Relaxed surfaces of ScHf5N3 (C2/m)

Miller indices refer to the conventional cell with roughly a = 10.0 Å, b = 7.5 Å, c = 8.2 Å, beta = 116.0°. A slab's termination, or an adsorbate's site, needn't be the most stable one. Unless it was free, the lattice is the bulk crystal's, which may come from another functional.

A (13-1) slab (50 Hf, 30 N and 10 Sc atoms), relaxed in r2SCAN with the first 33 atoms held:
90
Lattice="9.7674 0 0 -0.0145 11.9308 0 0 0 26.8691" pbc="T T F"
Hf 3.246 8.832 11.334
Hf 6.526 8.833 11.324
Hf 9.733 8.825 11.327
Hf 1.616 3.299 11.544
Sc 4.862 3.31 11.54
Hf 8.167 3.296 11.545
N 1.638 1.19 12.243
N 4.884 1.18 12.246
N 8.13 1.17 12.249
Hf 1.586 10.995 12.947
Hf 8.136 10.992 12.948
Sc 4.89 10.981 12.951
Hf 0.02 5.466 13.164
Hf 3.227 5.457 13.167
Hf 6.507 5.459 13.157
N -0.012 9.524 13.434
N 3.246 9.527 13.433
N 6.504 9.53 13.432
Hf 0 1.665 13.708
Hf 3.28 1.666 13.699
Hf 6.487 1.658 13.702
Sc 1.602 8.073 13.915
Hf 4.907 8.059 13.919
Hf 8.123 8.063 13.918
N 1.623 5.944 14.62
N 4.869 5.934 14.623
N 8.144 5.953 14.617
Sc 1.644 3.814 15.326
Hf 4.89 3.824 15.322
Hf 8.107 3.828 15.321
Hf 3.246 10.223 15.532
Hf 6.526 10.23 15.539
Hf 9.733 10.221 15.542
N 4.867 3.525 8.041
Hf 4.877 1.522 8.393
Sc 1.612 1.555 8.365
N 6.532 0.161 8.536
Hf 8.175 1.555 8.475
Hf 3.251 7.84 8.534
Hf 9.757 7.79 8.542
N 3.254 0.098 8.557
N 0.005 0.158 8.626
Hf 6.503 7.775 8.553
Hf 9.736 4.34 8.942
Hf 3.263 4.428 8.893
Hf 6.512 4.359 8.915
Sc 8.129 10.514 8.972
Hf 1.644 10.525 9.085
Hf 4.849 10.496 9.064
N 8.13 8.34 9.805
N 1.614 8.358 9.845
N 4.88 8.368 9.855
Hf 1.616 6.258 10.642
Sc 8.142 6.245 10.661
Hf 4.868 6.271 10.674
Hf -0.001 0.627 10.834
Hf 3.29 0.634 10.822
Hf 6.484 0.624 10.817
N -0.001 4.738 11.057
N 3.248 4.744 11.061
N 6.502 4.737 11.075
N 0.006 2.387 15.813
N 6.502 2.374 15.823
N 3.266 2.378 15.855
Hf 0.021 6.511 16.039
Hf 3.219 6.494 16.044
Hf 6.509 6.499 16.04
Hf 4.889 0.847 16.192
Hf 1.649 0.85 16.173
Sc 8.128 0.88 16.196
N 1.609 10.699 17.009
N 4.88 10.689 17.011
N 8.131 10.72 17.058
Hf 4.844 8.54 17.782
Hf 1.641 8.577 17.798
Sc 8.136 8.555 17.885
Hf 6.51 2.735 18.004
Hf 0.003 2.755 17.969
Hf 3.289 2.735 18.073
N 6.532 6.956 18.273
N 9.748 6.982 18.327
N 3.227 7.051 18.308
Hf 3.246 11.223 18.32
Hf -0.012 11.305 18.306
Hf 6.502 11.272 18.315
Hf 8.141 5.603 18.376
Hf 1.619 5.623 18.475
Sc 4.869 5.584 18.52
N 1.604 3.62 18.834
N 4.947 3.579 18.911

A (111) slab (30 Hf, 18 N and 6 Sc atoms), relaxed in r2SCAN with the first 22 atoms held:
54
Lattice="6.2419 0 0 1.6401 11.0076 0 0 0 26.9514" pbc="T T F"
Hf 2.761 0.139 11.246
Hf 5.866 0.599 11.397
N 4.511 4.444 11.527
Hf 3.156 8.288 11.657
Hf 6.26 8.749 11.809
N 1.374 7.029 12.189
Hf 2.708 5.283 12.62
Hf 5.84 5.753 12.714
N 4.479 9.597 12.867
Hf 1.466 2.414 13.042
Sc 4.578 2.898 13.157
N 5.946 1.162 13.541
Sc 2.712 10.433 13.925
Hf 5.825 10.917 14.04
N 2.811 3.734 14.214
Hf 1.451 7.578 14.368
Hf 4.582 8.048 14.462
N 5.917 6.302 14.893
Hf 1.03 4.582 15.273
Hf 4.134 5.043 15.424
N 2.78 8.887 15.554
Hf 6.027 1.725 15.685
Hf 4.994 3.782 7.843
N 6.168 0.11 7.947
N 3.2 2.555 8.044
Hf 1.87 4.236 7.962
Hf 4.418 0.816 8.641
Hf 1.378 1.35 8.622
N 6.292 5.163 8.763
Sc 1.692 9.441 9.131
Hf 4.764 8.973 9.152
N 3.084 7.744 9.476
Sc 4.434 5.965 9.832
Hf 1.303 6.493 10.003
N 6.181 10.279 10.178
Hf 3.236 3.144 10.361
Hf 6.357 3.577 10.46
N 1.399 1.807 10.826
Hf 2.901 2.2 15.839
N 4.252 0.49 16.2
Hf 7.147 9.72 16.588
Hf 4.026 10.22 16.708
N 1.123 3.06 16.881
Hf 5.991 6.817 17.082
Sc 2.858 7.382 17.27
N 4.211 5.601 17.611
Sc 5.579 3.866 17.929
Hf 2.492 4.358 17.922
Hf 4.338 0.915 18.346
N 7.236 8.176 18.308
Hf 1.285 1.518 18.404
N 4.132 10.813 19.017
Hf 5.427 9.127 19.105
Hf 2.241 9.659 19.219

A (31-3) slab (50 Hf, 30 N and 10 Sc atoms), relaxed in r2SCAN with the first 33 atoms held:
90
Lattice="9.7674 0 0 -3.2606 11.8724 0 0 0 26.937" pbc="T T F"
Sc 8.151 5.245 11.342
Hf 1.63 5.248 11.352
Hf 4.846 5.249 11.356
Hf -0.034 11.619 11.565
Hf 3.246 11.612 11.572
Hf 6.526 11.622 11.574
N -0.012 9.514 12.272
N 3.246 9.515 12.275
N 6.504 9.517 12.279
Hf -0.034 7.409 12.977
Hf 3.246 7.419 12.979
Hf 6.526 7.412 12.986
Sc 1.602 1.914 13.209
Hf 4.907 1.909 13.195
Hf 8.123 1.91 13.199
N 1.608 5.955 13.459
N 4.884 5.961 13.478
N 8.13 5.958 13.468
Hf -1.631 10.006 13.738
Hf 1.586 10.007 13.742
Sc 4.89 10.003 13.728
Hf -0.034 4.504 13.951
Hf 3.246 4.497 13.958
Hf 6.526 4.507 13.96
N -0.012 2.4 14.658
N 3.246 2.401 14.662
N 6.504 2.402 14.665
Hf -0.034 0.295 15.363
Hf 3.246 0.304 15.365
Hf 6.526 0.298 15.372
Sc -1.659 6.671 15.595
Hf 1.646 6.667 15.581
Hf 4.863 6.668 15.585
N 3.26 11.844 7.946
Hf 3.246 9.873 8.412
Sc 4.859 4.224 8.497
Hf -0.031 9.874 8.466
Hf 6.525 9.867 8.456
Hf 8.14 4.246 8.576
Hf 1.63 4.252 8.558
N -1.635 8.459 8.612
N 1.593 8.46 8.561
N 4.901 8.459 8.551
Sc 1.626 0.758 8.882
Hf 4.92 0.776 8.906
Hf 8.097 0.816 8.903
Hf -0.007 6.91 9.089
Hf 3.234 6.924 9.091
Hf 6.517 6.909 9.121
N 6.505 4.774 9.85
N 0.006 4.764 9.858
N 3.241 4.776 9.854
Hf 0.023 2.674 10.674
Hf 3.226 2.672 10.655
Hf 6.5 2.682 10.664
Sc 1.611 8.966 10.843
Hf 4.888 8.953 10.845
Hf -1.639 8.966 10.863
N 1.623 1.184 11.079
N 4.869 1.175 11.093
N 8.144 1.182 11.104
N -1.657 10.736 15.892
N 1.621 10.743 15.858
N 4.882 10.728 15.879
Hf 1.605 2.967 16.092
Sc 4.88 2.956 16.084
Hf 8.129 2.955 16.083
Hf 6.474 9.212 16.227
Hf -0.008 9.22 16.253
Hf 3.262 9.242 16.277
N -0.011 7.142 17.076
N 3.248 7.145 17.08
N 6.487 7.144 17.066
Hf -0.022 5.028 17.818
Hf 3.258 5.011 17.837
Hf 6.494 5.019 17.845
Hf 1.576 11.146 18.043
Hf -1.644 11.079 18.133
Sc 4.871 11.09 18.128
N 1.622 3.491 18.389
N 4.892 3.47 18.367
N 8.091 3.463 18.366
Hf -1.651 7.68 18.35
Sc 1.629 7.716 18.433
Hf 4.867 7.667 18.374
Hf -0.022 2.081 18.515
Hf 3.254 2.068 18.528
Hf 6.48 2.069 18.452
N -0.015 0.118 18.924
N 3.258 0.097 18.983

A (111) slab (60 Hf, 36 N and 12 Sc atoms), relaxed in r2SCAN with the first 42 atoms held:
108
Lattice="6.2419 0 0 -2.9618 22.0151 0 0 0 27.0816" pbc="T T F"
Hf 5.866 0.599 11.397
Hf 1.264 11.607 11.397
N 4.511 4.444 11.527
N -0.091 15.451 11.527
Hf 3.156 8.288 11.657
Hf -1.446 19.296 11.657
Hf 0.019 8.749 11.809
Hf 1.659 19.756 11.809
N 1.374 7.029 12.189
N 3.014 18.037 12.189
Hf 2.708 5.283 12.62
Hf -1.894 16.291 12.62
Hf -0.402 5.753 12.714
Hf 1.238 16.761 12.714
N 4.479 9.597 12.867
N -0.122 20.605 12.867
Hf 1.466 2.414 13.042
Hf 3.106 13.421 13.042
Sc 4.578 2.898 13.157
Sc -0.024 13.906 13.157
N 5.946 1.162 13.541
N 1.344 12.169 13.541
Sc 2.712 10.433 13.925
Sc -1.89 21.441 13.925
Hf -0.417 10.917 14.04
Hf 1.223 21.925 14.04
N 2.811 3.734 14.214
N -1.791 14.742 14.214
Hf 1.451 7.578 14.368
Hf 3.091 18.586 14.368
Hf 4.582 8.048 14.462
Hf -0.019 19.055 14.462
N -0.325 6.302 14.893
N 1.315 17.31 14.893
Hf 1.03 4.582 15.273
Hf 2.67 15.59 15.273
Hf 4.134 5.043 15.424
Hf -0.467 16.05 15.424
N 2.78 8.887 15.554
N -1.822 19.895 15.554
Hf -0.215 1.725 15.685
Hf 1.425 12.732 15.685
Hf 4.998 3.784 7.843
Hf 0.443 14.681 7.862
N 6.166 0.116 7.952
N 3.202 2.562 8.043
Hf 1.871 4.247 7.965
Hf 3.503 15.206 7.976
N -1.447 13.52 8.065
Hf 4.41 0.814 8.636
Hf 1.372 1.363 8.616
Hf -0.235 11.814 8.679
Hf 2.956 12.409 8.735
N 0.051 5.177 8.764
N 1.692 16.15 8.773
Sc 3.339 20.45 9.127
Hf 4.794 8.98 9.153
Sc 1.706 9.465 9.155
Hf 0.168 19.966 9.155
N 3.076 7.742 9.476
N -1.517 18.738 9.47
Sc 4.426 5.97 9.829
Sc -0.167 16.949 9.817
Hf 1.304 6.511 10.007
Hf 2.934 17.508 9.995
N -0.075 10.272 10.204
N 1.579 21.283 10.172
Hf 3.236 3.144 10.36
Hf -1.34 14.117 10.375
Hf 0.115 3.582 10.457
Hf 1.782 14.614 10.496
N 1.396 1.808 10.82
N 3.037 12.838 10.884
Hf 2.755 0.134 11.233
Hf 4.39 11.13 11.243
Hf 2.896 2.189 15.849
Hf -1.701 13.209 15.839
N -0.349 11.5 16.198
N 4.255 0.515 16.261
Hf 0.906 9.725 16.585
Hf 2.573 20.756 16.625
Hf 4.028 10.222 16.707
Hf -0.547 21.195 16.722
N 1.11 3.055 16.91
N 2.763 14.066 16.878
Hf -0.245 6.831 17.087
Hf 1.385 17.828 17.075
Sc 2.856 7.389 17.265
Sc -1.737 18.369 17.253
N 4.205 5.601 17.612
N -0.387 16.597 17.605
Hf 2.521 4.373 17.926
Sc 0.982 14.874 17.926
Hf 4.137 15.359 17.929
Sc 5.592 3.888 17.954
N 0.997 8.188 18.308
Hf -0.267 11.93 18.346
N 2.638 19.161 18.318
Hf 1.24 1.509 18.445
Hf 2.924 12.525 18.403
Hf 4.279 0.961 18.466
N 4.135 10.819 19.017
N -0.513 21.776 19.038
N 5.727 2.207 19.13
Hf -0.815 9.133 19.106
Hf 0.817 20.092 19.117
Hf 2.246 9.658 19.219
Hf -2.309 20.555 19.239

A (51-2) slab (60 Hf, 36 N and 12 Sc atoms), relaxed in r2SCAN with the first 36 atoms held:
108
Lattice="8.4064 0 0 -0.7955 17.0927 0 0 0 25.7897" pbc="T T F"
Hf 4.028 3.367 11.373
Hf 6.607 9.079 11.351
Hf 0.721 14.762 11.365
Hf 3.082 0.388 11.719
Hf 5.648 6.093 11.693
Sc -0.253 11.786 11.734
N 5.037 1.469 11.931
N 2.105 4.32 11.932
N 7.58 7.171 11.933
N 4.655 10.024 11.934
N 1.708 12.866 11.932
N 7.167 15.708 11.93
Hf 1.129 8.252 12.145
Sc 3.668 13.946 12.13
Hf 6.969 2.547 12.171
Hf 0.182 5.273 12.491
Hf 2.695 10.971 12.499
Hf 5.215 16.653 12.513
Hf 1.55 2.646 13.277
Hf 4.07 8.329 13.29
Hf 6.582 14.026 13.299
Hf 5.636 11.048 13.645
Hf -0.205 16.752 13.619
Sc 3.096 5.353 13.659
N 2.523 0.738 13.859
N 8.004 3.591 13.86
N 5.057 6.433 13.858
N 2.11 9.275 13.856
N 7.591 12.129 13.856
N 4.659 14.98 13.858
Hf 4.478 1.819 14.07
Sc 7.018 7.513 14.056
Hf 1.117 13.207 14.096
Hf 6.044 4.538 14.425
Hf 0.157 10.22 14.438
Hf 2.736 15.933 14.416
Hf 0.428 4.807 7.593
Hf 2.973 10.566 7.633
Hf 5.474 16.227 7.58
Sc 2.383 7.533 7.907
Hf 8.278 1.83 7.983
N 1.701 2.942 8.006
Hf 4.919 13.234 7.95
N 6.758 14.356 8.007
N 4.237 8.658 8.058
N 4.533 0.005 8.198
N 7.114 5.734 8.212
N 1.191 11.415 8.227
Sc 6.009 9.816 8.295
Hf 3.48 4.132 8.376
Hf 0.105 15.572 8.377
Hf 2.726 1.062 8.677
Hf 5.249 6.77 8.693
Hf 7.789 12.481 8.733
Hf 6.567 4.087 9.488
Hf 0.707 9.799 9.53
Hf 3.244 15.485 9.487
Sc 5.597 1.122 9.798
Hf -0.255 6.833 9.792
Hf 2.308 12.543 9.787
N 7.55 2.169 9.98
N 4.631 5.08 9.975
N 1.693 7.876 9.98
N 7.183 10.789 9.959
N 4.247 13.579 9.994
N 1.311 16.482 9.979
Sc 1.125 3.323 10.247
Hf 6.195 14.73 10.243
Hf 3.627 9.011 10.258
Hf 0.178 0.336 10.611
Hf 2.692 6.006 10.59
Hf 5.28 11.721 10.577
Hf 7.382 1.871 15.178
Hf 1.484 7.578 15.213
Hf 4.072 13.294 15.2
Hf 0.569 4.57 15.547
Hf 3.138 10.289 15.532
Sc 5.64 15.977 15.543
N 0.01 0.037 15.809
N 5.454 2.818 15.811
N 2.517 5.721 15.796
N 7.988 8.511 15.83
N 5.071 11.424 15.81
N 2.134 14.219 15.814
Sc 1.964 1.085 15.991
Hf 4.457 6.756 16.002
Hf 7.019 12.467 15.998
Hf 3.521 3.815 16.303
Hf 6.058 9.5 16.26
Hf 0.198 15.213 16.302
Hf 4.834 1.145 17.112
Hf 7.382 6.819 17.057
Hf 1.516 12.53 17.096
Hf 6.66 3.728 17.413
Hf 3.284 15.168 17.414
Sc 0.755 9.483 17.495
N 3.027 2.201 17.592
N 5.574 7.884 17.562
N -0.349 13.566 17.578
N 2.527 10.641 17.732
Hf 7.689 0.377 17.806
N 0.007 4.943 17.783
Hf 1.845 6.066 17.839
N 5.064 16.357 17.783
Sc 4.382 11.766 17.882
Hf 1.29 3.073 18.21
Hf 3.791 8.733 18.156
Hf 6.337 14.492 18.197

A (11-2) slab (30 Hf, 18 N and 6 Sc atoms), relaxed in r2SCAN with the first 20 atoms held:
54
Lattice="6.2419 0 0 0.5914 12.303 0 0 0 25.8575" pbc="T T F"
Sc 3.439 1.406 11.103
Sc 5.035 8.818 11.151
Hf 1.905 8.613 11.605
N 1.671 0.211 11.724
N 1.965 6.371 11.739
Hf 2.042 4.128 11.867
Hf 5.174 3.947 12.31
Hf 6.724 11.314 12.357
Hf 3.586 11.078 12.781
N 3.371 2.715 12.929
N 3.667 8.867 12.929
Hf 3.748 6.655 13.077
Hf 1.568 1.484 13.547
Hf 0.61 6.42 13.5
Hf 4.7 1.303 13.99
N 5.071 5.22 14.133
N 5.369 11.362 14.118
Hf 5.428 9.12 14.252
Sc 2.299 8.916 14.706
Sc 3.304 4.024 14.754
Sc 5.023 6.156 7.534
Hf 2.92 1.032 8.198
Hf 3.931 9.206 8.193
N 3.809 11.297 8.226
N 3.453 5.036 8.265
Hf 1.617 4.153 8.675
Hf 0.665 8.635 8.802
N 4.709 1.398 9.206
Hf 4.705 3.582 9.22
N 5.071 7.521 9.227
Hf 5.546 11.475 9.487
Hf 3.202 6.43 9.911
Hf 2.406 11.18 9.964
N 0.258 3.842 10.448
Hf 6.391 6.1 10.446
Hf 0.402 1.598 10.467
N 0.594 9.994 10.5
N 0.242 1.588 15.409
Hf 6.34 3.832 15.39
N 0.497 7.739 15.357
Hf 0.943 11.633 15.411
Hf 4.928 6.554 15.893
Hf 4.132 11.303 15.946
Hf 1.788 6.258 16.37
Hf 2.037 1.848 16.638
N 2.263 10.213 16.63
N 2.034 4.032 16.651
Hf 6.669 9.098 17.056
Hf 5.125 1.277 17.183
N 3.289 0.394 17.593
N 3.525 6.436 17.632
Hf 3.822 4.398 17.659
Hf 3.403 8.528 17.664
Sc 2.31 11.578 18.323

A (10-1) slab (30 Hf, 18 N and 6 Sc atoms), relaxed in r2SCAN with the first 18 atoms held:
54
Lattice="7.5041 0 0 0 9.7674 0 0 0 25.6433" pbc="T T F"
Hf 3.752 1.616 11.279
Sc 3.752 4.862 11.29
Hf 3.752 8.167 11.275
Hf 1.532 0.02 12.826
Hf 5.972 0.02 12.826
N 0 1.623 12.822
Hf 1.532 3.227 12.817
N 3.752 3.249 12.818
Hf 5.972 3.227 12.817
N 0 4.869 12.811
Hf 1.541 6.507 12.822
N 3.752 6.507 12.822
Hf 5.963 6.507 12.822
N 0 8.144 12.832
N 3.752 9.764 12.825
Hf 3.752 1.63 14.364
Hf 3.752 4.846 14.368
Sc 3.752 8.151 14.353
Sc 0 8.116 7.578
Hf 0 1.63 7.7
Hf 0 4.896 7.667
Hf 2.243 0 9.045
Hf 5.262 0 9.045
N 3.752 1.633 9.01
Hf 2.24 3.269 9.023
Hf 5.264 3.269 9.023
N 3.752 4.883 8.977
Hf 2.247 6.498 9.03
Hf 5.257 6.498 9.03
N 3.752 8.137 8.97
N 0 0.004 9.066
N 0 3.255 9.088
N 0 6.507 9.067
Sc 0 1.638 10.611
Hf 0 4.887 10.603
Hf 0 8.119 10.58
Sc 0 1.609 15.032
Hf 0 8.126 15.04
Hf 0 4.894 15.063
N 3.752 1.613 16.633
N 0 3.242 16.578
Hf 2.243 3.246 16.599
Hf 5.262 3.246 16.599
N 0 6.506 16.576
Hf 2.247 6.516 16.614
Hf 5.257 6.516 16.614
Hf 2.24 9.744 16.62
Hf 5.264 9.744 16.62
N 0 9.758 16.555
N 3.752 4.877 16.673
N 3.752 8.13 16.667
Hf 0 1.617 17.943
Hf 0 8.117 17.977
Sc 0 4.898 18.066
